Relaxed point defects in BaYCuTe3 (Cmcm)

Each is one defect in a periodic cell, named by the atoms that it adds and removes. Nearby atoms may have rearranged, and its site needn't be the most stable one. Unless it was free, the lattice is the bulk crystal's, which may come from another functional.

One Te vacancy (Ba10Cu10Te29Y10), relaxed in r2SCAN+rVV10:
59
Lattice="0 0 11.3552 -11.0245 -7.3948 0 22.049 0 0" pbc="T T T"
Y -6.586 -7.379 0.017
Y 6.586 -7.379 0.017
Y 0 -0.018 0.049
Y 8.826 -0.008 0
Y 13.223 -0.008 0
Te 11.025 -2.062 0.713
Te -2.206 -1.979 0.75
Te 2.206 -1.979 0.75
Te 6.629 -2.043 0.701
Te 15.42 -2.043 0.701
Te -6.61 -6.358 2.839
Te -2.208 -6.387 2.839
Te 2.208 -6.387 2.839
Te 6.61 -6.358 2.839
Ba 0 -3.762 2.839
Ba 8.81 -3.759 2.839
Ba 13.239 -3.759 2.839
Ba -4.403 -3.709 2.839
Ba 4.403 -3.709 2.839
Cu 1.202 -0.556 2.839
Cu 20.847 -0.556 2.839
Cu 6.594 -0.488 2.839
Cu 11.025 -0.498 2.839
Cu 15.455 -0.488 2.839
Te -2.206 -1.979 4.928
Te 2.206 -1.979 4.928
Te 11.025 -2.062 4.965
Te 6.629 -2.043 4.977
Te 15.42 -2.043 4.977
Y 0 -0.018 5.629
Y -6.586 -7.379 5.66
Y 6.586 -7.379 5.66
Y 8.826 -0.008 5.678
Y 13.223 -0.008 5.678
Te 8.835 -5.358 6.334
Te 13.214 -5.358 6.334
Te -4.387 -5.35 6.379
Te 0 -5.37 6.376
Te 4.387 -5.35 6.379
Cu -8.833 -6.872 8.516
Cu -4.401 -6.896 8.516
Cu 0 -6.913 8.516
Cu 4.401 -6.896 8.516
Cu 8.833 -6.872 8.516
Ba 6.611 -3.687 8.516
Ba 11.025 -3.7 8.516
Ba 15.438 -3.687 8.516
Ba -2.187 -3.649 8.516
Ba 2.187 -3.649 8.516
Te 0 -0.978 8.516
Te 4.402 -1.001 8.516
Te 8.821 -1.039 8.516
Te 13.228 -1.039 8.516
Te 17.647 -1.001 8.516
Te -4.387 -5.35 10.654
Te 0 -5.37 10.656
Te 4.387 -5.35 10.654
Te 8.835 -5.358 10.699
Te 13.214 -5.358 10.699
